Relaxed crystal structures

Ga8Ta7MoF48 (P1), relaxed in r2SCAN:
{"group": "P1", "cell": {"a": 12.965, "b": 10.498, "c": 10.326, "alpha": 103.31, "beta": 86.38, "gamma": 131.35}, "sites": [["Ga", "1a", 0, 0, 0], ["Ga", "1a", -0.0016, 0.0062, 0.4923], ["Ga", "1a", -0.0783, 0.3928, 0.1145], ["Ga", "1a", -0.0848, 0.3829, 0.6133], ["Ga", "1a", 0.5111, -0.0025, -0.007], ["Ga", "1a", 0.4892, 0.0052, 0.4806], ["Ga", "1a", 0.4148, 0.3802, 0.1122], ["Ga", "1a", 0.4147, 0.3821, 0.6118], ["Mo", "1a", 0.2006, 0.9046, 0.2348], ["Ta", "1a", 0.2044, -0.0927, 0.7336], ["Ta", "1a", 0.2079, 0.4791, 0.3702], ["Ta", "1a", 0.2093, 0.4785, 0.8693], ["Ta", "1a", 0.7038, -0.0938, 0.2337], ["Ta", "1a", 0.7076, -0.0887, 0.7324], ["Ta", "1a", 0.707, 0.4788, 0.3692], ["Ta", "1a", 0.7053, 0.4772, 0.8689], ["F", "1a", 0.0826, -0.0664, 0.1757], ["F", "1a", 0.3223, -0.1209, 0.2948], ["F", "1a", 0.3055, -0.0153, 0.0947], ["F", "1a", 0.092, -0.1889, 0.3672], ["F", "1a", 0.3149, 0.1359, 0.3431], ["F", "1a", 0.0906, 0.2456, 0.2638], ["F", "1a", 0.0919, -0.0614, 0.6641], ["F", "1a", 0.3218, -0.1217, 0.7937], ["F", "1a", 0.3144, -0.0131, 0.5868], ["F", "1a", 0.0931, -0.1755, 0.8725], ["F", "1a", 0.3194, 0.1403, 0.84], ["F", "1a", 0.0934, 0.247, 0.7603], ["F", "1a", 0.0982, 0.3995, 0.0144], ["F", "1a", 0.3202, 0.4475, 0.4382], ["F", "1a", 0.3175, 0.5607, 0.2304], ["F", "1a", 0.0897, 0.5078, 0.3085], ["F", "1a", 0.3238, 0.7165, 0.4818], ["F", "1a", 0.0848, 0.6667, 0.1179], ["F", "1a", 0.0953, 0.3982, 0.515], ["F", "1a", 0.3207, 0.4445, 0.9358], ["F", "1a", 0.3211, 0.5641, 0.7312], ["F", "1a", 0.0932, 0.5107, 0.8092], ["F", "1a", 0.3298, 0.717, 0.9829], ["F", "1a", 0.0859, 0.6695, 0.6206], ["F", "1a", 0.5914, -0.0613, 0.1637], ["F", "1a", 0.8211, -0.1226, 0.2956], ["F", "1a", 0.8163, -0.0133, 0.0896], ["F", "1a", 0.5915, -0.1788, 0.371], ["F", "1a", 0.8178, 0.1384, 0.3412], ["F", "1a", 0.5898, 0.2463, 0.2614], ["F", "1a", 0.5984, -0.0538, 0.6634], ["F", "1a", 0.8216, -0.1212, 0.7965], ["F", "1a", 0.8201, -0.0116, 0.5873], ["F", "1a", 0.5959, -0.1652, 0.8735], ["F", "1a", 0.8256, 0.1447, 0.8382], ["F", "1a", 0.5879, 0.2458, 0.7603], ["F", "1a", 0.593, 0.3974, 0.0141], ["F", "1a", 0.8179, 0.4447, 0.4363], ["F", "1a", 0.8178, 0.5632, 0.2306], ["F", "1a", 0.5897, 0.5092, 0.3085], ["F", "1a", 0.8253, 0.716, 0.4825], ["F", "1a", 0.5859, 0.6694, 0.1198], ["F", "1a", 0.5946, 0.399, 0.5142], ["F", "1a", 0.8153, 0.4412, 0.9349], ["F", "1a", 0.8172, 0.5631, 0.7312], ["F", "1a", 0.5893, 0.5099, 0.8089], ["F", "1a", 0.8238, 0.714, 0.9842], ["F", "1a", 0.5874, 0.6724, 0.6227]]}

Ga7Ta8ReF48 (P1), relaxed in r2SCAN:
{"group": "P1", "cell": {"a": 12.731, "b": 12.906, "c": 10.572, "alpha": 128.38, "beta": 93.31, "gamma": 118.69}, "sites": [["Re", "1a", -0.0662, 0.9155, -0.089], ["Ga", "1a", -0.0379, -0.0597, 0.4125], ["Ga", "1a", 0.0735, 0.5716, 0.1387], ["Ga", "1a", 0.0496, 0.5655, 0.6514], ["Ga", "1a", 0.4528, -0.0707, -0.0869], ["Ga", "1a", 0.4473, -0.0604, 0.4178], ["Ga", "1a", 0.5412, 0.5644, 0.1567], ["Ga", "1a", 0.6485, 0.6478, 0.6776], ["Ta", "1a", 0.2573, 0.0443, 0.2529], ["Ta", "1a", 0.25, 0.0324, 0.7468], ["Ta", "1a", 0.2418, 0.4641, 0.3188], ["Ta", "1a", 0.2556, 0.4678, 0.816], ["Ta", "1a", 0.7527, 0.0427, 0.2629], ["Ta", "1a", 0.7515, 0.0385, 0.7467], ["Ta", "1a", 0.753, 0.4596, 0.3028], ["Ta", "1a", 0.7487, 0.475, 0.8295], ["F", "1a", 0.1296, -0.0458, 0.031], ["F", "1a", 0.3723, 0.1196, 0.4617], ["F", "1a", 0.359, -0.0053, 0.1341], ["F", "1a", 0.1421, 0.076, 0.3529], ["F", "1a", 0.3708, 0.2702, 0.3608], ["F", "1a", 0.1197, 0.2176, 0.1756], ["F", "1a", 0.1436, -0.0372, 0.5318], ["F", "1a", 0.3566, 0.1028, 0.9565], ["F", "1a", 0.3722, 0.0151, 0.6549], ["F", "1a", 0.1255, 0.0501, 0.8307], ["F", "1a", 0.3668, 0.2748, 0.8842], ["F", "1a", 0.1317, 0.2305, 0.6935], ["F", "1a", 0.1335, 0.3937, 0.1064], ["F", "1a", 0.3594, 0.4355, 0.2241], ["F", "1a", 0.362, 0.548, 0.0401], ["F", "1a", 0.1167, 0.4805, 0.4044], ["F", "1a", 0.3534, 0.6983, 0.4463], ["F", "1a", 0.1385, 0.8083, 0.128], ["F", "1a", 0.1403, 0.3893, 0.6047], ["F", "1a", 0.3729, 0.4375, 0.7309], ["F", "1a", 0.3482, 0.5426, 0.5354], ["F", "1a", 0.138, 0.5, 0.9182], ["F", "1a", 0.3683, 0.703, 0.9459], ["F", "1a", 0.1371, 0.7944, 0.6068], ["F", "1a", 0.6482, -0.037, 0.0391], ["F", "1a", 0.86, 0.1266, 0.483], ["F", "1a", 0.8786, 0.0239, 0.179], ["F", "1a", 0.6278, 0.0663, 0.3407], ["F", "1a", 0.8704, 0.2821, 0.3888], ["F", "1a", 0.628, 0.2268, 0.1903], ["F", "1a", 0.635, -0.0461, 0.526], ["F", "1a", 0.8577, 0.1137, 0.9611], ["F", "1a", 0.8621, -0.0023, 0.6447], ["F", "1a", 0.6324, 0.0671, 0.8376], ["F", "1a", 0.8724, 0.2729, 0.8669], ["F", "1a", 0.6266, 0.2296, 0.6823], ["F", "1a", 0.6336, 0.3766, 0.0912], ["F", "1a", 0.8663, 0.4228, 0.2115], ["F", "1a", 0.855, 0.5415, 0.0386], ["F", "1a", 0.641, 0.5046, 0.4143], ["F", "1a", 0.8663, 0.6919, 0.4256], ["F", "1a", 0.6417, 0.809, 0.1349], ["F", "1a", 0.6524, 0.4249, 0.6297], ["F", "1a", 0.8681, 0.4504, 0.7365], ["F", "1a", 0.8619, 0.5446, 0.5283], ["F", "1a", 0.6261, 0.4919, 0.9182], ["F", "1a", 0.8681, 0.7173, 0.9777], ["F", "1a", 0.6329, 0.8005, 0.6194]]}

Ga7Ta8ReF48 (P1), relaxed in r2SCAN:
{"group": "P1", "cell": {"a": 10.429, "b": 11.157, "c": 13.114, "alpha": 130.88, "beta": 88.09, "gamma": 105.3}, "sites": [["Re", "1a", 0.0322, 0.8967, -0.056], ["Ga", "1a", -0.0155, 0.0459, 0.5348], ["Ga", "1a", 0.0196, 0.3765, -0.0305], ["Ga", "1a", 0.0193, 0.6225, 0.7439], ["Ga", "1a", 0.4645, 0.0432, 0.0324], ["Ga", "1a", 0.5231, -0.1418, 0.455], ["Ga", "1a", 0.4806, 0.5545, 0.0717], ["Ga", "1a", 0.5383, 0.3584, 0.4452], ["Ta", "1a", 0.2325, -0.1099, 0.2433], ["Ta", "1a", 0.2738, 0.0285, 0.7335], ["Ta", "1a", 0.2302, 0.4014, 0.2684], ["Ta", "1a", 0.3032, 0.5029, 0.7392], ["Ta", "1a", 0.7507, 0.0036, 0.2222], ["Ta", "1a", 0.7201, -0.0797, 0.7604], ["Ta", "1a", 0.768, 0.5269, 0.2578], ["Ta", "1a", 0.7238, 0.3902, 0.7606], ["F", "1a", 0.1418, -0.0461, 0.1716], ["F", "1a", 0.3179, -0.1731, 0.3205], ["F", "1a", 0.3511, -0.1681, 0.1179], ["F", "1a", 0.1063, -0.0608, 0.3672], ["F", "1a", 0.3533, 0.1137, 0.3742], ["F", "1a", 0.1235, 0.1638, 0.1206], ["F", "1a", 0.1369, -0.0416, 0.5947], ["F", "1a", 0.4182, 0.1023, 0.8658], ["F", "1a", 0.4028, -0.0001, 0.6126], ["F", "1a", 0.1477, 0.0636, 0.8503], ["F", "1a", 0.3114, 0.2548, 0.8144], ["F", "1a", 0.2395, 0.268, 0.6126], ["F", "1a", 0.1206, 0.4538, 0.1991], ["F", "1a", 0.3437, 0.3324, 0.3206], ["F", "1a", 0.3473, 0.3727, 0.1432], ["F", "1a", 0.115, 0.4139, 0.3847], ["F", "1a", 0.3375, 0.6288, 0.4049], ["F", "1a", 0.1102, 0.6646, 0.1144], ["F", "1a", 0.1339, 0.4843, 0.6476], ["F", "1a", 0.4547, 0.5409, 0.8383], ["F", "1a", 0.3963, 0.4847, 0.6028], ["F", "1a", 0.1881, 0.5089, 0.8549], ["F", "1a", 0.3395, 0.7343, 0.8388], ["F", "1a", 0.2362, 0.8073, 0.6578], ["F", "1a", 0.6229, -0.0348, 0.0936], ["F", "1a", 0.8784, 0.0305, 0.3405], ["F", "1a", 0.8808, -0.0326, 0.1035], ["F", "1a", 0.6186, 0.0326, 0.3324], ["F", "1a", 0.8082, 0.2334, 0.3207], ["F", "1a", 0.6874, 0.2927, 0.1493], ["F", "1a", 0.7129, 0.1611, 0.6403], ["F", "1a", 0.8544, -0.0132, 0.8981], ["F", "1a", 0.846, -0.0993, 0.6484], ["F", "1a", 0.5858, -0.0588, 0.8737], ["F", "1a", 0.7571, 0.1499, 0.8542], ["F", "1a", 0.5914, 0.3302, 0.6261], ["F", "1a", 0.6382, 0.515, 0.144], ["F", "1a", 0.896, 0.5474, 0.3673], ["F", "1a", 0.8829, 0.4816, 0.126], ["F", "1a", 0.64, 0.5681, 0.3736], ["F", "1a", 0.8416, 0.7616, 0.3562], ["F", "1a", 0.6815, 0.7662, 0.1221], ["F", "1a", 0.6785, 0.6926, 0.6733], ["F", "1a", 0.8747, 0.447, 0.8792], ["F", "1a", 0.8687, 0.4126, 0.6611], ["F", "1a", 0.6026, 0.379, 0.8643], ["F", "1a", 0.7526, 0.6169, 0.8575], ["F", "1a", 0.578, 0.8616, 0.6316]]}

Ga7Ta8ReF48 (P1), relaxed in r2SCAN:
{"group": "P1", "cell": {"a": 10.436, "b": 10.573, "c": 13.073, "alpha": 132, "beta": 87.99, "gamma": 104.2}, "sites": [["Re", "1a", 0.0196, 0.8559, -0.0711], ["Ga", "1a", -0.0219, 0.0601, 0.5363], ["Ga", "1a", 0.0232, 0.3609, -0.0427], ["Ga", "1a", 0.002, 0.6049, 0.6437], ["Ga", "1a", 0.4854, 0.0622, 0.0447], ["Ga", "1a", 0.5091, -0.1478, 0.4425], ["Ga", "1a", 0.5031, 0.5671, 0.0685], ["Ga", "1a", 0.5248, 0.3633, 0.448], ["Ta", "1a", 0.2189, -0.1089, 0.2452], ["Ta", "1a", 0.2751, 0.0299, 0.7438], ["Ta", "1a", 0.2143, 0.3926, 0.2525], ["Ta", "1a", 0.2948, 0.5228, 0.7481], ["Ta", "1a", 0.779, 0.0232, 0.2369], ["Ta", "1a", 0.7114, -0.1004, 0.7479], ["Ta", "1a", 0.7891, 0.5305, 0.2507], ["Ta", "1a", 0.7144, 0.3864, 0.7467], ["F", "1a", 0.0767, -0.1674, 0.1205], ["F", "1a", 0.3584, -0.0613, 0.3674], ["F", "1a", 0.3441, -0.1237, 0.1323], ["F", "1a", 0.0932, -0.0973, 0.3618], ["F", "1a", 0.2549, 0.1369, 0.3517], ["F", "1a", 0.1766, 0.1331, 0.1248], ["F", "1a", 0.1355, -0.0212, 0.6211], ["F", "1a", 0.4191, 0.0809, 0.8633], ["F", "1a", 0.3984, 0.006, 0.6217], ["F", "1a", 0.1521, 0.055, 0.8632], ["F", "1a", 0.3148, 0.2786, 0.8501], ["F", "1a", 0.2583, 0.2748, 0.6287], ["F", "1a", 0.0674, 0.3457, 0.1373], ["F", "1a", 0.3656, 0.4251, 0.3542], ["F", "1a", 0.3315, 0.3849, 0.1337], ["F", "1a", 0.1018, 0.388, 0.3659], ["F", "1a", 0.254, 0.641, 0.3675], ["F", "1a", 0.1821, 0.6393, 0.1387], ["F", "1a", 0.1377, 0.4772, 0.6361], ["F", "1a", 0.4449, 0.5815, 0.8614], ["F", "1a", 0.4025, 0.5179, 0.6231], ["F", "1a", 0.1758, 0.5266, 0.8615], ["F", "1a", 0.3188, 0.7722, 0.857], ["F", "1a", 0.229, 0.7838, 0.6475], ["F", "1a", 0.6375, -0.0328, 0.1118], ["F", "1a", 0.9252, 0.0747, 0.3546], ["F", "1a", 0.9035, 0.0044, 0.1149], ["F", "1a", 0.6564, 0.028, 0.3485], ["F", "1a", 0.8069, 0.2676, 0.3433], ["F", "1a", 0.7524, 0.2824, 0.1355], ["F", "1a", 0.6825, 0.1338, 0.6302], ["F", "1a", 0.856, -0.0397, 0.8737], ["F", "1a", 0.834, -0.1057, 0.6368], ["F", "1a", 0.5897, -0.0962, 0.8656], ["F", "1a", 0.7348, 0.1431, 0.8552], ["F", "1a", 0.5666, 0.3294, 0.6275], ["F", "1a", 0.6392, 0.4827, 0.133], ["F", "1a", 0.9367, 0.593, 0.368], ["F", "1a", 0.9026, 0.5214, 0.1268], ["F", "1a", 0.6666, 0.5379, 0.3635], ["F", "1a", 0.8152, 0.7807, 0.3571], ["F", "1a", 0.7412, 0.7729, 0.1286], ["F", "1a", 0.6865, 0.6509, 0.6433], ["F", "1a", 0.8658, 0.4358, 0.8573], ["F", "1a", 0.8338, 0.3785, 0.6281], ["F", "1a", 0.6009, 0.3931, 0.8676], ["F", "1a", 0.7453, 0.6317, 0.8528], ["F", "1a", 0.5629, 0.8289, 0.623]]}
